Relaxed crystal structures

CrMnP (P-62m), relaxed in PBE:
{"group": "P-62m", "cell": {"a": 6.212, "c": 3.22}, "sites": [["Mn", "3g", 0.5976, 0, 0.5], ["Cr", "3f", 0.2581, 0, 0], ["P", "2c", "1/3", "2/3", 0], ["P", "1b", 0, 0, 0.5]]}
